Relaxed surfaces of MoWTe4 (Pmma)

Miller indices refer to the conventional cell with roughly a = 14.7 Å, b = 3.5 Å, c = 6.1 Å. A slab's termination, or an adsorbate's site, needn't be the most stable one. Unless it was free, the lattice is the bulk crystal's, which may come from another functional.

A (100) slab (2 Mo, 8 Te and 2 W atoms), relaxed in r2SCAN:
12
Lattice="3.5637 0 0 0 6.173 0 0 0 25.7002" pbc="T T F"
Te 1.782 1.028 7.375
Te 0 4.113 7.378
Mo 0 2.052 9.166
W 1.782 5.147 9.166
Te 1.782 1.029 10.959
Te 0 4.113 10.956
Te 0 2.06 14.744
Te 1.782 5.145 14.741
W 1.782 1.026 16.534
Mo 0 4.121 16.534
Te 0 2.06 18.322
Te 1.782 5.145 18.325
